Relaxed surfaces of NaTh3As6Y4Te2 (R-3m)

Miller indices refer to the conventional cell with roughly a = 4.2 Å, c = 83.6 Å. A slab's termination, or an adsorbate's site, needn't be the most stable one. Unless it was free, the lattice is the bulk crystal's, which may come from another functional.

A (0001) slab with Na2Te4Y2 beyond the crystal's formula (As12Na4Te8Th6Y10), relaxed in r2SCAN:
40
Lattice="4.2295 0 0 0 7.3258 0 0 0 51.3974" pbc="T T F"
Y 0 0.171 8.423
Te 2.115 5.76 9.252
Te 0 2.552 9.727
Na 2.115 1.249 11.615
Na 0 4.874 11.707
Te 2.115 3.663 13.731
Te 0 7.32 13.71
Y 0 2.439 15.544
Y 2.115 6.104 15.547
As 2.115 1.219 17.196
As 0 4.881 17.201
Th 2.115 3.66 18.966
Th 0 7.323 18.963
As 0 2.44 20.69
As 2.115 6.103 20.689
Y 2.115 1.22 22.314
Y 0 4.883 22.314
As 0 0 23.967
As 2.115 3.663 23.967
Th 0 2.442 25.699
Th 2.115 6.105 25.699
As 2.115 1.221 27.431
As 0 4.884 27.43
Y 0 0.001 29.084
Y 2.115 3.664 29.083
As 0 2.444 30.708
As 2.115 6.106 30.708
Th 2.115 1.224 32.432
Th 0 4.886 32.434
As 0 0.003 34.196
As 2.115 3.665 34.202
Y 0 2.445 35.853
Y 2.115 6.106 35.85
Te 2.115 1.221 37.666
Te 0 4.889 37.688
Na 0 0.01 39.69
Na 2.115 3.635 39.782
Te 0 2.332 41.67
Te 2.115 6.449 42.146
Y 0 4.713 42.974

A (0001) slab with Na2Te4 beyond the crystal's formula (As12Na4Te8Th6Y8), relaxed in r2SCAN:
38
Lattice="4.2295 0 0 0 7.3258 0 0 0 47.7481" pbc="T T F"
Te 2.129 0.933 7.471
Te 2.125 3.619 7.592
Na 0.008 2.355 9.636
Na 2.116 6.045 9.825
Te 2.116 1.226 11.907
Te 0.002 4.879 11.886
Y 0.001 0.004 13.7
Y 2.116 3.666 13.702
As 0.001 2.447 15.377
As 2.116 6.106 15.38
Th 2.116 1.224 17.141
Th 0.001 4.886 17.141
As 0.001 0.002 18.864
As 2.115 3.665 18.864
Y 0 2.443 20.49
Y 2.115 6.107 20.489
As 2.115 1.222 22.143
As 0 4.885 22.143
Th 0 0 23.874
Th 2.115 3.663 23.874
As 0 2.441 25.605
As 2.115 6.104 25.605
Y 2.114 1.219 27.259
Y 0 4.883 27.258
As 2.114 3.661 28.884
As 4.229 7.324 28.884
Th 4.229 2.44 30.607
Th 2.114 6.102 30.607
As 2.114 1.219 32.368
As 4.228 4.878 32.371
Y 2.113 3.66 34.046
Y 4.228 7.322 34.048
Te 2.113 6.1 35.841
Te 4.228 2.447 35.862
Na 2.114 1.28 37.923
Na 4.222 4.971 38.112
Te 2.105 3.707 40.156
Te 2.101 6.392 40.277

A (0001) slab with As6Te2Th3Y4 beyond the crystal's formula (As12NaTe4Th6Y8), relaxed in r2SCAN:
31
Lattice="4.2295 0 0 -2.1148 3.6629 0 0 0 67.5998" pbc="T T F"
Te 0 0 7.788
Y 0 2.442 9.45
As 2.115 1.221 11.307
Th 0 0 13.002
As 0 2.442 14.742
Y 2.115 1.221 16.394
As 0 0 18.031
Th 0 2.442 19.758
As 2.115 1.221 21.498
Y 0 0 23.155
As 0 2.442 24.777
Th 2.115 1.221 26.506
As 0 0 28.271
Y 0 2.442 29.923
Te 2.115 1.221 31.749
Na 0 0 33.8
Te 0 2.442 35.851
Y 2.115 1.221 37.677
As 0 0 39.329
Th 0 2.442 41.094
As 2.115 1.221 42.822
Y 0 0 44.444
As 0 2.442 46.102
Th 2.115 1.221 47.842
As 0 0 49.569
Y 0 2.442 51.206
As 2.115 1.221 52.858
Th 0 0 54.598
As 0 2.442 56.293
Y 2.115 1.221 58.15
Te 0 0 59.812

A (0001) slab with Na beyond the crystal's formula (As6Na2Te2Th3Y4), relaxed in r2SCAN:
17
Lattice="4.2295 0 0 -2.1148 3.6629 0 0 0 43.656" pbc="T T F"
Na 0 0 8.114
Te 0 2.442 9.842
Y 2.115 1.221 11.753
As 0 0 13.322
Th 0 2.442 15.081
As 2.115 1.221 16.819
Y 0 0 18.447
As 0 2.442 20.092
Th 2.115 1.221 21.828
As 0 0 23.564
Y 0 2.442 25.209
As 2.115 1.221 26.837
Th 0 0 28.575
As 0 2.442 30.334
Y 2.115 1.221 31.903
Te 0 0 33.814
Na 0 2.442 35.542
